Relaxed point defects in ZnZr6N4 (Cmcm)

Each is one defect in a periodic cell, named by the atoms that it adds and removes. Nearby atoms may have rearranged, and its site needn't be the most stable one. Unless it was free, the lattice is the bulk crystal's, which may come from another functional.

One Zn vacancy (N40Zn9Zr60), relaxed in r2SCAN:
109
Lattice="-8.2964 -5.522 0 0 -11.0441 0 0 -22.0882 17.141" pbc="T T T"
Zr -6.633 -11.041 0.004
Zr -3.306 -11.032 0.026
Zr 0 -11.03 0.032
Zr -4.99 -5.51 0.026
Zr -1.663 -5.519 0.004
N -6.631 -15.033 0.674
N -4.98 -9.519 0.684
N -1.665 -9.511 0.674
N -3.316 -3.997 0.684
N 0 -3.996 0.684
Zr 0 -7.977 1.312
Zr -4.979 -13.517 1.363
Zr -1.659 -13.493 1.391
Zr -6.637 -7.971 1.391
Zr -3.318 -7.995 1.363
N -6.642 -12.105 2.071
N -3.296 -12.053 2.081
N 0 -12.073 2.099
N -1.654 -6.583 2.071
N -5 -6.531 2.081
Zr -3.299 -16.191 2.573
Zr -6.69 -16.105 2.642
Zr -4.997 -10.668 2.573
Zr -1.606 -10.583 2.642
Zr 0 -5.141 2.576
Zn -6.627 -20.349 4.285
Zr -5 -18.196 4.285
Zn -4.928 -14.82 4.285
Zn -1.669 -14.827 4.285
Zr -6.72 -12.826 4.285
Zr -3.296 -12.674 4.285
Zr 0 -12.745 4.285
Zn -3.369 -9.298 4.285
Zr -1.577 -7.304 4.285
Zr -6.69 -16.105 5.928
Zr -1.606 -10.583 5.928
Zr -4.997 -21.713 5.998
Zr -3.299 -16.191 5.998
Zr 0 -16.185 5.995
N -6.642 -23.149 6.5
N -5 -17.575 6.489
N -1.654 -17.627 6.5
N -3.296 -12.053 6.489
N 0 -12.073 6.472
Zr -6.637 -19.015 7.179
Zr -3.318 -19.039 7.208
Zr -4.979 -13.517 7.208
Zr -1.659 -13.493 7.179
Zr 0 -19.021 7.259
N -4.98 -20.563 7.886
N -1.665 -20.555 7.896
N -6.631 -15.033 7.896
N -3.316 -15.041 7.886
N 0 -15.04 7.887
Zr -3.306 -22.076 8.544
Zr -4.99 -16.554 8.544
Zr 0 -11.03 8.539
Zr -6.633 -22.085 8.567
Zr -1.663 -16.563 8.567
N -4.971 -23.611 9.233
N -1.653 -23.605 9.221
N -6.643 -18.083 9.221
N -3.325 -18.089 9.233
N 0 -18.088 9.254
Zr -6.633 -25.145 9.949
Zr -3.32 -25.148 9.928
Zr -4.977 -19.626 9.928
Zr -1.663 -19.623 9.949
Zr 0 -14.102 9.92
N -4.977 -26.575 10.633
N -3.319 -21.053 10.633
N 0 -21.057 10.632
N -6.637 -21.046 10.635
N -1.659 -15.524 10.635
Zr -6.635 -28.02 11.128
Zr -4.977 -22.494 11.131
Zr -1.661 -22.498 11.128
Zr -3.32 -16.972 11.131
Zr 0 -16.962 11.137
Zr -6.632 -31.479 12.856
Zn -4.975 -29.355 12.856
Zr -4.977 -25.961 12.856
Zr -1.664 -25.957 12.856
Zn -6.638 -23.837 12.856
Zn -3.322 -23.833 12.856
Zn 0 -23.835 12.856
Zr -3.32 -20.439 12.856
Zr 0 -20.444 12.856
Zn -1.658 -18.315 12.856
Zr -6.635 -28.02 14.583
Zr -3.32 -28.017 14.581
Zr 0 -28.006 14.575
Zr -4.977 -22.494 14.581
Zr -1.661 -22.498 14.583
N -6.637 -32.09 15.076
N -3.319 -32.097 15.078
N -4.977 -26.575 15.078
N -1.659 -26.568 15.076
N 0 -21.057 15.08
Zr -4.977 -30.67 15.783
Zr -1.663 -30.667 15.763
Zr -6.633 -25.145 15.763
Zr -3.32 -25.148 15.783
Zr 0 -25.146 15.791
N -4.971 -34.655 16.479
N -6.643 -29.127 16.491
N -3.325 -29.133 16.479
N 0 -29.133 16.458
N -1.653 -23.605 16.491

One N vacancy (N39Zn10Zr60), relaxed in r2SCAN:
109
Lattice="-8.2964 -5.522 0 0 -11.0441 0 0 -22.0882 17.141" pbc="T T T"
Zr -3.32 -11.043 0.001
Zr 0 -11.039 0.004
Zr -4.977 -5.521 0.001
N -6.637 -15.034 0.668
N -4.979 -9.514 0.668
N -1.66 -9.512 0.668
N -3.317 -3.992 0.668
N 0 -3.993 0.667
Zr -4.978 -13.503 1.368
Zr -1.659 -13.503 1.366
Zr -6.637 -7.981 1.366
Zr -3.319 -7.981 1.368
Zr 0 -7.977 1.372
N -6.637 -12.077 2.062
N -3.319 -12.079 2.071
N 0 -12.081 2.07
N -4.978 -6.557 2.071
N -1.66 -6.555 2.062
Zr -6.64 -16.155 2.563
Zr -3.319 -16.156 2.562
Zr -4.977 -10.634 2.562
Zr -1.657 -10.633 2.563
Zr 0 -5.112 2.563
Zn -6.641 -20.342 4.29
Zr -4.978 -18.214 4.288
Zn -4.982 -14.809 4.279
Zn -1.656 -14.82 4.29
Zr -6.635 -12.679 4.292
Zr -3.319 -12.692 4.288
Zr 0 -12.69 4.283
Zn -3.314 -9.287 4.279
Zn 0 -9.278 4.293
Zr -1.661 -7.157 4.292
Zr -4.972 -21.677 5.999
Zr -6.644 -16.151 5.995
Zr -3.324 -16.155 5.999
Zr 0 -16.178 6.027
Zr -1.653 -10.629 5.995
N -6.624 -23.108 6.506
N -4.976 -17.602 6.501
N -1.673 -17.586 6.506
N -3.32 -12.08 6.501
N 0 -12.081 6.497
Zr 0 -19.061 7.119
Zr -6.644 -19.027 7.203
Zr -3.286 -19.023 7.2
Zr -5.01 -13.501 7.2
Zr -1.653 -13.505 7.203
N -4.979 -20.555 7.899
N -1.672 -20.569 7.917
N -6.624 -15.047 7.917
N -3.318 -15.033 7.899
N 0 -15 7.887
Zr -6.623 -22.065 8.569
Zr -3.328 -22.095 8.562
Zr 0 -22.051 8.56
Zr -4.969 -16.573 8.562
Zr -1.673 -16.543 8.569
N -4.937 -23.626 9.24
N -1.658 -23.609 9.237
N -6.639 -18.087 9.237
N -3.36 -18.104 9.24
Zr -3.319 -25.152 9.943
Zr -4.978 -19.63 9.943
Zr 0 -14.13 9.941
Zr -6.588 -25.158 9.971
Zr -1.709 -19.636 9.971
N -4.976 -26.599 10.637
N -3.321 -21.077 10.637
N 0 -21.059 10.639
N -6.629 -21.045 10.64
N -1.668 -15.523 10.64
Zr -6.643 -28.025 11.136
Zr -5.002 -22.508 11.129
Zr -1.654 -22.503 11.136
Zr -3.294 -16.986 11.129
Zr 0 -16.971 11.171
Zr -6.641 -31.483 12.847
Zr -1.655 -25.961 12.847
Zr 0 -20.447 12.846
Zn -4.967 -29.359 12.856
Zr -4.967 -25.983 12.857
Zn -6.624 -23.865 12.87
Zn -3.33 -23.837 12.856
Zn 0 -23.836 12.865
Zr -3.329 -20.461 12.857
Zn -1.672 -18.343 12.87
Zr -6.637 -28.019 14.579
Zr -3.314 -28.019 14.581
Zr 0 -28.024 14.566
Zr -4.983 -22.497 14.581
Zr -1.659 -22.497 14.579
N -6.637 -32.095 15.068
N -3.322 -32.098 15.078
N -4.975 -26.576 15.078
N -1.659 -26.573 15.068
N 0 -21.052 15.074
Zr -4.98 -30.671 15.773
Zr -1.661 -30.672 15.77
Zr -6.635 -25.15 15.77
Zr 0 -25.152 15.769
Zr -3.316 -25.149 15.773
N -4.977 -34.662 16.474
N -6.637 -29.137 16.472
N -3.319 -29.14 16.474
N 0 -29.141 16.473
N -1.66 -23.615 16.472
Zr -6.639 -33.133 17.138
Zr -1.658 -27.611 17.138
